Relaxed structures from a DFT study of Ga on S's site in free-standing monolayer 2H-MoS2

They can include metastable forms and reference structures, such as a clean host or a free molecule. Learned potentials proposed many of the starting structures, and made any amorphous part.

A slab (GaMo36S71, charge +1), relaxed in r2SCAN+rVV10:
108
Lattice="19.0338 0 0 -9.5169 16.4837 0 0 0 19" pbc="T T F"
S -0.004 1.834 7.256
S 3.179 1.852 7.319
S 15.866 1.858 7.323
S -1.607 4.563 7.323
S 1.603 4.57 7.316
S -7.946 15.553 7.32
S 7.949 15.559 7.317
S 6.345 1.843 7.385
S 9.518 1.839 7.394
S 12.691 1.842 7.383
S 4.767 4.582 7.383
S 7.934 4.583 7.4
S 11.102 4.583 7.4
S 14.269 4.583 7.384
S -3.18 7.32 7.383
S -0.001 7.326 7.364
S 3.181 7.32 7.381
S 6.35 7.326 7.399
S 9.518 7.326 7.405
S 12.685 7.326 7.4
S -4.764 10.069 7.394
S -1.59 10.071 7.383
S 1.59 10.071 7.382
S 4.765 10.07 7.393
S 7.934 10.07 7.399
S 11.102 10.069 7.4
S -6.354 12.815 7.385
S -3.176 12.818 7.383
S 0 12.821 7.383
S 3.177 12.819 7.382
S 6.354 12.817 7.381
S 9.519 12.812 7.384
S -4.756 15.566 7.365
S -1.585 15.573 7.383
S 1.587 15.573 7.383
S 4.759 15.57 7.364
Mo 0.004 0.056 8.822
Mo -1.538 2.721 8.839
Mo 1.541 2.717 8.819
Mo 3.142 0.017 8.883
Mo 6.335 0.007 8.932
Mo 9.518 0.003 8.943
Mo 12.7 0.007 8.931
Mo 15.896 0.022 8.884
Mo 14.296 2.75 8.929
Mo 4.741 2.751 8.931
Mo -0.002 5.455 8.884
Mo 3.164 5.474 8.926
Mo 15.87 5.476 8.93
Mo -1.586 8.23 8.931
Mo 1.586 8.229 8.93
Mo 4.757 8.236 8.95
Mo -3.174 10.987 8.943
Mo 0 10.985 8.937
Mo 3.175 10.988 8.941
Mo 6.349 10.994 8.95
Mo -4.769 13.742 8.933
Mo -1.589 13.739 8.938
Mo 1.59 13.739 8.937
Mo 4.77 13.743 8.93
Mo 7.944 13.755 8.926
Mo 11.091 13.751 8.932
Mo 7.927 2.749 8.952
Mo 11.11 2.749 8.95
Mo 6.343 5.493 8.954
Mo 9.518 5.495 8.961
Mo 12.693 5.493 8.954
Mo -4.756 8.236 8.951
Mo 7.931 8.242 8.96
Mo 11.104 8.242 8.961
Mo -6.348 10.992 8.952
Mo 9.517 10.992 8.954
S 3.077 1.826 10.44
S 15.954 1.83 10.438
S -1.538 4.501 10.438
S 1.536 4.494 10.433
S -7.973 15.654 10.441
S 7.979 15.654 10.433
S 6.324 1.831 10.493
S 9.519 1.829 10.504
S 12.714 1.83 10.493
S 4.742 4.573 10.495
S 7.927 4.576 10.513
S 11.109 4.575 10.513
S 14.292 4.569 10.496
S -3.158 7.306 10.493
S 0 7.283 10.466
S 3.158 7.304 10.491
S 6.339 7.325 10.512
S 9.517 7.326 10.518
S 12.696 7.323 10.513
S -4.755 10.073 10.505
S -1.583 10.063 10.492
S 1.585 10.062 10.49
S 4.757 10.075 10.503
S 7.929 10.08 10.512
S 11.104 10.079 10.514
S -6.354 12.839 10.494
S -3.179 12.827 10.492
S 0.001 12.821 10.491
S 3.182 12.828 10.49
S 6.357 12.844 10.491
S 9.514 12.838 10.495
S -4.793 15.588 10.467
S -1.595 15.572 10.492
S 1.597 15.571 10.491
S 4.796 15.59 10.465
Ga 0.496 1.593 11.744

A slab (GaMo36S71, charge +1), relaxed in r2SCAN+rVV10:
108
Lattice="19.0338 0 0 -9.5169 16.4837 0 0 0 19" pbc="T T F"
S -0.005 1.827 7.249
S 3.18 1.845 7.307
S 15.868 1.857 7.317
S -1.608 4.565 7.316
S 1.601 4.577 7.307
S -7.953 15.556 7.319
S 7.957 15.561 7.319
S 6.344 1.841 7.376
S 9.518 1.838 7.386
S 12.692 1.841 7.374
S 4.766 4.582 7.375
S 7.933 4.582 7.392
S 11.101 4.583 7.391
S 14.269 4.584 7.376
S -3.182 7.32 7.377
S -0.004 7.328 7.356
S 3.181 7.32 7.375
S 6.349 7.325 7.392
S 9.517 7.326 7.397
S 12.684 7.326 7.392
S -4.765 10.07 7.387
S -1.591 10.072 7.375
S 1.59 10.07 7.374
S 4.766 10.07 7.385
S 7.934 10.07 7.392
S 11.101 10.07 7.393
S -6.355 12.816 7.379
S -3.177 12.817 7.376
S 0 12.82 7.375
S 3.177 12.819 7.374
S 6.355 12.818 7.375
S 9.518 12.813 7.378
S -4.758 15.563 7.359
S -1.586 15.572 7.376
S 1.587 15.572 7.375
S 4.762 15.569 7.358
Mo 0.007 0.057 8.833
Mo -1.534 2.724 8.83
Mo 1.54 2.719 8.798
Mo 3.139 0.014 8.878
Mo 6.333 0.005 8.924
Mo 9.518 0.002 8.934
Mo 12.701 0.006 8.923
Mo 15.898 0.021 8.878
Mo 7.926 2.748 8.943
Mo 11.11 2.748 8.942
Mo 14.296 2.75 8.92
Mo 4.738 2.751 8.919
Mo -0.006 5.458 8.876
Mo 3.165 5.474 8.919
Mo 6.342 5.492 8.947
Mo 12.692 5.493 8.945
Mo 15.869 5.476 8.923
Mo -1.588 8.231 8.924
Mo 1.585 8.228 8.922
Mo 4.757 8.237 8.942
Mo 14.276 8.237 8.943
Mo -3.175 10.987 8.935
Mo 0 10.985 8.928
Mo 3.175 10.988 8.933
Mo 6.349 10.994 8.942
Mo 9.517 10.992 8.947
Mo 12.685 10.992 8.944
Mo -4.768 13.74 8.926
Mo -1.589 13.738 8.929
Mo 1.59 13.738 8.928
Mo 4.77 13.743 8.923
Mo 7.944 13.753 8.922
Mo 11.091 13.752 8.926
Mo 9.517 5.494 8.952
Mo 7.931 8.242 8.952
Mo 11.103 8.242 8.953
S 3.071 1.826 10.426
S 15.955 1.832 10.429
S -1.537 4.503 10.435
S 1.529 4.494 10.425
S -7.972 15.65 10.437
S 7.978 15.65 10.43
S 6.321 1.831 10.483
S 9.518 1.829 10.495
S 12.714 1.83 10.484
S 4.742 4.569 10.487
S 7.927 4.575 10.504
S 11.108 4.574 10.503
S 14.289 4.568 10.487
S -3.161 7.308 10.485
S -0.003 7.286 10.458
S 3.16 7.305 10.482
S 6.339 7.324 10.504
S 9.517 7.326 10.509
S 12.694 7.323 10.504
S -4.756 10.074 10.496
S -1.584 10.064 10.483
S 1.584 10.062 10.481
S 4.757 10.075 10.494
S 7.929 10.079 10.504
S 11.104 10.079 10.505
S -6.354 12.839 10.488
S -3.178 12.826 10.484
S 0.001 12.82 10.482
S 3.181 12.828 10.482
S 6.355 12.843 10.485
S 9.515 12.838 10.49
S -4.793 15.585 10.46
S -1.596 15.571 10.483
S 1.598 15.571 10.482
S 4.797 15.589 10.458
Ga 0.506 2.145 11.751

A slab (GaMo36S71, charge +1, net moment 2 μB), relaxed in r2SCAN+rVV10:
108
Lattice="19.0338 0 0 -9.5169 16.4837 0 0 0 19" pbc="T T F"
S 1.602 4.605 7.627
S 7.916 15.542 7.627
S 0.005 1.829 7.651
S 3.191 1.833 7.655
S 6.347 1.84 7.707
S 9.522 1.838 7.715
S 12.699 1.843 7.712
S 15.876 1.861 7.676
S -1.604 4.553 7.677
S 4.772 4.58 7.691
S 7.941 4.578 7.709
S 11.111 4.579 7.719
S 14.279 4.577 7.721
S -3.177 7.312 7.713
S -0.007 7.328 7.687
S 3.18 7.337 7.681
S 6.354 7.325 7.697
S 9.526 7.321 7.712
S 12.693 7.319 7.72
S -4.761 10.066 7.716
S -1.594 10.072 7.703
S 1.582 10.077 7.69
S 4.76 10.073 7.69
S 7.937 10.066 7.697
S 11.109 10.065 7.71
S -6.35 12.815 7.708
S -3.179 12.82 7.709
S -0.007 12.825 7.701
S 3.167 12.823 7.69
S 6.339 12.809 7.681
S 9.523 12.809 7.692
S -7.922 15.551 7.655
S -4.761 15.57 7.707
S -1.59 15.574 7.709
S 1.583 15.576 7.702
S 4.753 15.573 7.686
Mo 3.145 0.016 9.236
Mo 15.887 0.007 9.218
Mo -1.543 2.722 9.216
Mo 1.586 2.788 9.157
Mo 0.007 5.469 9.219
Mo 3.173 5.5 9.229
Mo 1.589 8.239 9.24
Mo 4.761 8.242 9.247
Mo 3.172 10.989 9.245
Mo 6.346 10.987 9.247
Mo 4.762 13.736 9.239
Mo 7.927 13.734 9.229
Mo 9.482 16.464 9.157
Mo 6.337 0.008 9.262
Mo 9.517 0.003 9.265
Mo 12.695 0.004 9.255
Mo 11.111 2.749 9.273
Mo 14.296 2.745 9.272
Mo 4.749 2.754 9.25
Mo 7.93 2.751 9.269
Mo -3.16 5.478 9.272
Mo 6.349 5.497 9.257
Mo 9.522 5.494 9.272
Mo 12.696 5.491 9.28
Mo -4.755 8.235 9.274
Mo -1.586 8.235 9.256
Mo 7.934 8.24 9.259
Mo 11.106 8.239 9.272
Mo -3.175 10.988 9.266
Mo -0.002 10.988 9.253
Mo 9.517 10.984 9.257
Mo 12.686 10.988 9.27
Mo -4.769 13.739 9.263
Mo -1.592 13.74 9.262
Mo 1.586 13.739 9.253
Mo 11.092 13.742 9.251
S 3.109 1.84 10.793
S 6.33 1.839 10.817
S 9.518 1.831 10.825
S 12.704 1.824 10.822
S 15.93 1.814 10.788
S -1.536 4.527 10.788
S 1.575 4.563 10.773
S 4.751 4.588 10.8
S 7.928 4.582 10.824
S 11.106 4.577 10.833
S 14.288 4.572 10.832
S -3.159 7.317 10.823
S 0.006 7.303 10.789
S 3.171 7.323 10.796
S 6.342 7.329 10.811
S 9.515 7.327 10.825
S 12.693 7.325 10.833
S -4.757 10.073 10.826
S -1.581 10.069 10.814
S 1.588 10.068 10.801
S 4.757 10.074 10.802
S 7.926 10.075 10.811
S 11.099 10.074 10.824
S -6.358 12.83 10.817
S -3.178 12.824 10.819
S 0.002 12.82 10.81
S 3.178 12.822 10.801
S 6.347 12.824 10.795
S 9.505 12.822 10.8
S -7.971 15.619 10.793
S -4.782 15.582 10.804
S -1.592 15.572 10.819
S 1.593 15.567 10.813
S 4.782 15.575 10.789
S 7.939 15.586 10.772
Ga 0.406 1.599 11.373

A slab (GaMo36S71, net moment 1 μB), relaxed in r2SCAN+rVV10:
108
Lattice="19.0338 0 0 -9.5169 16.4837 0 0 0 19" pbc="T T F"
S 0 1.843 7.395
S 3.204 1.833 7.431
S 15.83 1.833 7.431
S 6.357 1.833 7.504
S 9.517 1.833 7.518
S 12.677 1.833 7.504
S -1.596 4.588 7.45
S 1.597 4.587 7.451
S 4.768 4.585 7.506
S 7.934 4.584 7.525
S 11.099 4.584 7.525
S 14.266 4.585 7.506
S -3.179 7.326 7.516
S 0 7.327 7.505
S 3.18 7.325 7.517
S 6.349 7.331 7.533
S 9.517 7.333 7.538
S 12.684 7.332 7.532
S -4.765 10.073 7.532
S -1.589 10.07 7.523
S 1.589 10.07 7.523
S 4.765 10.073 7.533
S 7.934 10.078 7.539
S 11.1 10.078 7.539
S -6.355 12.821 7.522
S -3.173 12.813 7.519
S 0 12.814 7.52
S 3.174 12.813 7.52
S 6.355 12.821 7.523
S 9.517 12.823 7.526
S -7.95 15.566 7.464
S -4.749 15.557 7.493
S -1.582 15.563 7.511
S 1.583 15.563 7.512
S 4.75 15.557 7.494
S 7.951 15.566 7.465
Mo 1.594 2.699 8.937
Mo 17.44 2.701 8.937
Mo 3.159 0.015 9.015
Mo 15.876 0.015 9.016
Mo 0.002 0.081 8.977
Mo 4.753 2.742 9.044
Mo 14.281 2.742 9.044
Mo 0 5.463 9.025
Mo 6.343 0.001 9.057
Mo 12.692 0.001 9.058
Mo 7.93 2.746 9.073
Mo 11.104 2.746 9.073
Mo 3.167 5.476 9.052
Mo 6.344 5.493 9.079
Mo 9.517 5.495 9.087
Mo 12.69 5.493 9.078
Mo 15.867 5.477 9.051
Mo -4.757 8.238 9.085
Mo -1.586 8.23 9.07
Mo 1.586 8.23 9.07
Mo 4.757 8.238 9.086
Mo 7.931 8.245 9.095
Mo 11.103 8.246 9.094
Mo -6.348 10.997 9.089
Mo -3.173 10.987 9.081
Mo 0 10.983 9.078
Mo 3.173 10.986 9.082
Mo 6.348 10.997 9.09
Mo 9.517 11 9.094
Mo -4.763 13.74 9.066
Mo -1.587 13.734 9.072
Mo 1.588 13.734 9.072
Mo 4.763 13.74 9.067
Mo -7.941 13.762 9.069
Mo 7.942 13.762 9.069
Mo 0 16.482 9.07
S 3.112 1.821 10.572
S 6.328 1.828 10.615
S 9.517 1.827 10.628
S 12.707 1.829 10.615
S 15.922 1.822 10.571
S -1.55 4.483 10.56
S 1.549 4.482 10.56
S 4.744 4.562 10.614
S 7.927 4.572 10.636
S 11.108 4.572 10.636
S 14.29 4.563 10.613
S -3.161 7.3 10.624
S 0 7.284 10.607
S 3.161 7.299 10.625
S 6.34 7.32 10.643
S 9.517 7.325 10.649
S 12.695 7.32 10.642
S -4.757 10.074 10.641
S -1.584 10.061 10.631
S 1.584 10.061 10.632
S 4.757 10.074 10.641
S 7.93 10.082 10.65
S 11.104 10.082 10.649
S -6.353 12.848 10.63
S -3.177 12.826 10.628
S 0 12.82 10.629
S 3.177 12.826 10.629
S 6.354 12.848 10.631
S 9.517 12.851 10.635
S -4.782 15.585 10.598
S -1.593 15.57 10.622
S 1.593 15.57 10.622
S 4.783 15.586 10.598
S -7.965 15.666 10.576
S 7.967 15.666 10.576
Ga 0.005 1.992 11.605

A slab (GaMo36S71, net moment 3 μB), relaxed in r2SCAN+rVV10:
108
Lattice="19.0338 0 0 -9.5169 16.4837 0 0 0 19" pbc="T T F"
S 0 1.831 7.729
S 3.194 1.828 7.714
S 15.841 1.828 7.714
S -1.594 4.598 7.714
S 1.594 4.599 7.714
S -7.917 15.551 7.715
S 7.918 15.551 7.714
S 6.351 1.832 7.76
S 9.517 1.832 7.768
S 12.683 1.832 7.759
S 4.764 4.581 7.759
S 7.933 4.579 7.769
S 11.101 4.579 7.768
S 14.271 4.581 7.758
S -3.176 7.331 7.759
S 0.001 7.333 7.755
S 3.177 7.331 7.759
S 6.347 7.327 7.769
S 9.517 7.326 7.772
S 12.688 7.327 7.768
S -4.759 10.073 7.768
S -1.586 10.076 7.764
S 1.588 10.076 7.764
S 4.76 10.072 7.768
S 7.931 10.071 7.769
S 11.104 10.071 7.769
S -6.342 12.814 7.761
S -3.17 12.819 7.765
S 0 12.82 7.767
S 3.171 12.818 7.764
S 6.343 12.814 7.759
S 9.518 12.815 7.759
S -4.752 15.564 7.757
S -1.583 15.567 7.765
S 1.584 15.567 7.764
S 4.753 15.564 7.755
Mo 1.601 2.755 9.238
Mo 17.434 2.755 9.239
Mo 9.517 16.467 9.239
Mo 3.161 0.007 9.292
Mo 6.345 0.001 9.316
Mo 9.517 -0.001 9.323
Mo 12.69 0.001 9.314
Mo 15.874 0.006 9.29
Mo 4.755 2.744 9.306
Mo 7.93 2.747 9.324
Mo 11.105 2.747 9.322
Mo 14.279 2.744 9.304
Mo -3.168 5.493 9.304
Mo 0 5.481 9.29
Mo 3.168 5.492 9.305
Mo 6.345 5.494 9.322
Mo 9.517 5.494 9.327
Mo 12.69 5.494 9.321
Mo -4.757 8.24 9.323
Mo -1.587 8.241 9.314
Mo 1.588 8.241 9.314
Mo 4.758 8.24 9.323
Mo 7.931 8.242 9.327
Mo 11.104 8.242 9.327
Mo -6.345 10.99 9.324
Mo -3.172 10.989 9.322
Mo 0.001 10.988 9.321
Mo 3.173 10.989 9.322
Mo 6.346 10.99 9.323
Mo 9.517 10.989 9.322
Mo -7.93 13.741 9.306
Mo -4.759 13.736 9.316
Mo -1.586 13.736 9.322
Mo 1.587 13.736 9.321
Mo 4.76 13.736 9.314
Mo 7.931 13.741 9.305
S 3.133 1.83 10.846
S 15.9 1.83 10.844
S -1.565 4.546 10.844
S 1.565 4.546 10.844
S -7.949 15.603 10.846
S 7.949 15.602 10.844
S 6.334 1.831 10.872
S 9.518 1.831 10.879
S 12.7 1.831 10.87
S 4.75 4.574 10.865
S 7.928 4.577 10.881
S 11.107 4.577 10.88
S 14.285 4.573 10.864
S -3.166 7.317 10.871
S 0 7.31 10.858
S 3.167 7.317 10.871
S 6.342 7.324 10.88
S 9.517 7.326 10.883
S 12.692 7.324 10.88
S -4.757 10.073 10.879
S -1.585 10.069 10.875
S 1.586 10.069 10.875
S 4.758 10.074 10.878
S 7.931 10.076 10.88
S 11.103 10.076 10.881
S -6.349 12.829 10.872
S -3.175 12.823 10.876
S 0.001 12.82 10.877
S 3.176 12.823 10.875
S 6.35 12.83 10.871
S 9.517 12.831 10.865
S -4.772 15.576 10.86
S -1.589 15.569 10.877
S 1.591 15.569 10.876
S 4.773 15.576 10.858
Ga 0.004 1.83 11.286

A slab (GaMo36S71, charge +1), relaxed in HSE06:
108
Lattice="18.902 0 0 -9.451 16.3696 0 0 0 19" pbc="T T F"
S -0.003 1.821 7.226
S 3.153 1.842 7.287
S 6.3 1.831 7.349
S 12.604 1.829 7.346
S 15.758 1.846 7.29
S -1.596 4.528 7.29
S 1.593 4.534 7.285
S 4.734 4.55 7.349
S 14.17 4.551 7.348
S -3.158 7.268 7.346
S -0.001 7.274 7.328
S 3.159 7.268 7.346
S -1.579 10.001 7.345
S 1.579 10.001 7.345
S -6.311 12.727 7.349
S -3.154 12.729 7.345
S 0 12.732 7.345
S 3.155 12.73 7.345
S 6.311 12.729 7.346
S 9.453 12.724 7.349
S -7.894 15.446 7.287
S -4.723 15.459 7.328
S -1.574 15.465 7.345
S 1.576 15.465 7.345
S 4.726 15.462 7.328
S 7.896 15.452 7.285
S 9.452 1.827 7.357
S 7.878 4.551 7.364
S 11.025 4.551 7.363
S 6.306 7.275 7.363
S 9.452 7.275 7.369
S 12.597 7.275 7.363
S -4.731 10 7.357
S 4.733 10 7.357
S 7.879 10 7.363
S 11.024 10 7.364
Mo 3.12 0.017 8.84
Mo 15.785 0.021 8.841
Mo 0.004 0.055 8.783
Mo -1.528 2.701 8.798
Mo 1.53 2.698 8.782
Mo -0.001 5.417 8.841
Mo 6.292 0.006 8.887
Mo 9.452 0.003 8.897
Mo 12.612 0.007 8.886
Mo 4.708 2.732 8.888
Mo 7.872 2.73 8.907
Mo 11.033 2.73 8.905
Mo 14.197 2.731 8.885
Mo 3.142 5.437 8.884
Mo 15.76 5.438 8.885
Mo 6.298 5.455 8.91
Mo 9.452 5.456 8.916
Mo 12.605 5.455 8.909
Mo -4.723 8.179 8.905
Mo -1.575 8.173 8.886
Mo 1.575 8.172 8.885
Mo 4.724 8.179 8.905
Mo 7.876 8.185 8.916
Mo 11.027 8.185 8.916
Mo -6.304 10.916 8.907
Mo -3.152 10.911 8.897
Mo 0 10.909 8.891
Mo 3.153 10.912 8.896
Mo 6.305 10.918 8.905
Mo 9.451 10.916 8.91
Mo -4.735 13.646 8.887
Mo -1.578 13.643 8.891
Mo 1.579 13.644 8.891
Mo 4.737 13.648 8.885
Mo 7.889 13.659 8.884
Mo 11.014 13.655 8.888
S 3.058 1.811 10.39
S 6.281 1.817 10.441
S 12.625 1.817 10.44
S 15.84 1.816 10.388
S -1.528 4.472 10.389
S 1.525 4.466 10.385
S 4.71 4.541 10.445
S 14.192 4.538 10.444
S -0.001 7.234 10.413
S -3.137 7.256 10.44
S 3.137 7.255 10.439
S -1.572 9.993 10.437
S 1.573 9.993 10.437
S 4.723 10.005 10.45
S -3.157 12.738 10.438
S 0.001 12.732 10.437
S 3.159 12.739 10.437
S 9.449 12.748 10.445
S -6.309 12.75 10.441
S 6.311 12.754 10.439
S -7.915 15.544 10.391
S -4.758 15.479 10.414
S -1.583 15.463 10.438
S 1.586 15.463 10.437
S 4.761 15.482 10.413
S 7.921 15.545 10.385
S 9.453 1.816 10.45
S 7.872 4.544 10.461
S 11.032 4.543 10.459
S 6.295 7.274 10.46
S 9.452 7.275 10.465
S 12.608 7.273 10.46
S -4.722 10.004 10.451
S 7.874 10.01 10.46
S 11.028 10.009 10.461
Ga 0.419 1.588 11.774

A slab (GaMo36S71, charge +1), relaxed in HSE06:
108
Lattice="18.902 0 0 -9.451 16.3696 0 0 0 19" pbc="T T F"
S -0.004 1.816 7.219
S 3.154 1.837 7.277
S 6.3 1.83 7.341
S 12.604 1.829 7.34
S 15.759 1.845 7.284
S -1.597 4.531 7.284
S 1.593 4.542 7.276
S 4.733 4.551 7.342
S 14.17 4.552 7.343
S -3.16 7.268 7.343
S -0.003 7.277 7.322
S 3.159 7.269 7.341
S -1.58 10.002 7.34
S 1.579 10.001 7.339
S -6.311 12.728 7.343
S -3.154 12.729 7.34
S 0 12.732 7.34
S 3.155 12.73 7.339
S 6.311 12.729 7.34
S 9.452 12.724 7.343
S -7.901 15.449 7.284
S -4.726 15.457 7.322
S -1.576 15.465 7.339
S 1.576 15.465 7.339
S 4.728 15.461 7.322
S 7.902 15.453 7.284
S 9.451 1.826 7.351
S 7.878 4.551 7.358
S 11.025 4.552 7.357
S 6.306 7.275 7.358
S 9.452 7.276 7.363
S 12.597 7.275 7.358
S -4.732 10 7.352
S 4.732 10 7.351
S 7.879 10 7.357
S 11.024 10 7.358
Mo 3.117 0.015 8.835
Mo 15.787 0.02 8.836
Mo 0.005 0.055 8.79
Mo -1.525 2.705 8.79
Mo 1.528 2.702 8.765
Mo -0.004 5.42 8.835
Mo 6.29 0.006 8.88
Mo 9.451 0.003 8.891
Mo 12.612 0.006 8.88
Mo 4.706 2.733 8.879
Mo 7.871 2.73 8.9
Mo 11.033 2.73 8.899
Mo 14.197 2.731 8.879
Mo 3.144 5.437 8.879
Mo 15.759 5.438 8.883
Mo 6.298 5.455 8.904
Mo 9.451 5.456 8.91
Mo 12.604 5.455 8.904
Mo -1.576 8.174 8.881
Mo 1.575 8.173 8.88
Mo 4.724 8.18 8.9
Mo 7.876 8.185 8.91
Mo 11.026 8.185 8.911
Mo 14.178 8.179 8.901
Mo -3.153 10.912 8.892
Mo 0 10.909 8.886
Mo 3.153 10.912 8.891
Mo 6.305 10.918 8.899
Mo 9.451 10.917 8.904
Mo 12.597 10.917 8.901
Mo -4.736 13.646 8.882
Mo -1.579 13.643 8.886
Mo 1.579 13.644 8.885
Mo 4.736 13.648 8.88
Mo 7.888 13.658 8.879
Mo 11.014 13.657 8.883
S 3.054 1.812 10.378
S 6.278 1.818 10.433
S 9.452 1.816 10.444
S 12.625 1.817 10.434
S 15.842 1.817 10.381
S -1.525 4.472 10.387
S 1.521 4.467 10.378
S 4.712 4.539 10.438
S 14.19 4.537 10.439
S -0.002 7.237 10.408
S -3.138 7.258 10.436
S 3.138 7.257 10.433
S -4.723 10.005 10.446
S -1.573 9.995 10.433
S 1.573 9.994 10.432
S 4.724 10.006 10.444
S -3.157 12.738 10.433
S 0 12.732 10.431
S 3.158 12.739 10.431
S 9.449 12.749 10.439
S -6.31 12.751 10.436
S 6.311 12.754 10.434
S -7.916 15.541 10.387
S -4.76 15.478 10.408
S -1.585 15.464 10.432
S 1.586 15.464 10.431
S 4.762 15.481 10.407
S 7.919 15.539 10.381
S 7.872 4.543 10.454
S 11.031 4.543 10.454
S 6.295 7.274 10.454
S 9.451 7.275 10.46
S 12.607 7.273 10.455
S 7.874 10.01 10.454
S 11.027 10.01 10.455
Ga 0.449 2.081 11.781

A slab (GaMo36S71, net moment 1 μB), relaxed in HSE06:
108
Lattice="18.902 0 0 -9.451 16.3696 0 0 0 19" pbc="T T F"
S 0 1.831 7.368
S 3.183 1.821 7.405
S 15.719 1.821 7.405
S -1.585 4.559 7.425
S 1.585 4.558 7.425
S -7.896 15.458 7.438
S 7.897 15.458 7.439
S 6.313 1.821 7.478
S 9.451 1.82 7.491
S 12.59 1.821 7.478
S 4.735 4.554 7.481
S 7.88 4.552 7.499
S 11.022 4.552 7.498
S 14.167 4.554 7.481
S -3.158 7.275 7.49
S 0 7.277 7.479
S 3.158 7.275 7.491
S 6.305 7.28 7.505
S 9.451 7.281 7.511
S 12.597 7.281 7.505
S -4.732 10.004 7.505
S -1.578 10 7.495
S 1.578 10 7.496
S 4.732 10.004 7.505
S 7.879 10.007 7.511
S 11.023 10.007 7.511
S -6.312 12.732 7.495
S -3.151 12.724 7.492
S 0 12.725 7.492
S 3.152 12.724 7.492
S 6.312 12.732 7.496
S 9.451 12.734 7.499
S -4.716 15.45 7.466
S 4.716 15.45 7.467
S -1.571 15.455 7.484
S 1.571 15.455 7.484
Mo 0.001 0.078 8.943
Mo 1.584 2.683 8.903
Mo 17.318 2.684 8.903
Mo 3.137 0.013 8.981
Mo 6.299 0.001 9.023
Mo 12.604 0.001 9.023
Mo 15.766 0.014 8.982
Mo 4.72 2.723 9.011
Mo 7.875 2.727 9.039
Mo 11.027 2.727 9.039
Mo 14.182 2.723 9.011
Mo 0 5.428 8.992
Mo 3.146 5.439 9.018
Mo 15.756 5.44 9.018
Mo 6.3 5.455 9.044
Mo 12.602 5.455 9.044
Mo -4.724 8.181 9.05
Mo -1.575 8.174 9.035
Mo 1.575 8.174 9.035
Mo 4.725 8.181 9.05
Mo -3.151 10.911 9.046
Mo 0 10.907 9.042
Mo 3.151 10.911 9.046
Mo -4.73 13.645 9.031
Mo -1.576 13.639 9.036
Mo 1.577 13.639 9.037
Mo 4.73 13.645 9.031
Mo -7.887 13.666 9.034
Mo 7.887 13.666 9.034
Mo 0 16.368 9.035
Mo 9.451 5.457 9.052
Mo 7.876 8.188 9.059
Mo 11.026 8.188 9.059
Mo -6.305 10.921 9.053
Mo 6.305 10.921 9.054
Mo 9.451 10.923 9.058
S 3.091 1.807 10.53
S 15.811 1.808 10.531
S -1.541 4.455 10.519
S 1.54 4.454 10.519
S -7.908 15.556 10.534
S 7.91 15.556 10.534
S 6.284 1.816 10.573
S 9.451 1.815 10.585
S 12.618 1.816 10.573
S 4.712 4.531 10.572
S 7.872 4.541 10.593
S 11.03 4.541 10.593
S 14.19 4.532 10.571
S 0 7.236 10.564
S -3.14 7.25 10.582
S 3.14 7.25 10.582
S 6.296 7.27 10.599
S 9.451 7.274 10.605
S 12.606 7.27 10.599
S -4.724 10.005 10.597
S -1.574 9.992 10.588
S 1.574 9.992 10.588
S 4.724 10.005 10.597
S 7.875 10.012 10.605
S 11.027 10.013 10.605
S -3.155 12.738 10.585
S 0 12.731 10.585
S 3.155 12.738 10.585
S -6.309 12.758 10.587
S 6.309 12.758 10.587
S 9.451 12.761 10.592
S -4.749 15.477 10.555
S -1.582 15.462 10.578
S 1.582 15.462 10.579
S 4.749 15.477 10.555
Ga 0.012 1.974 11.632
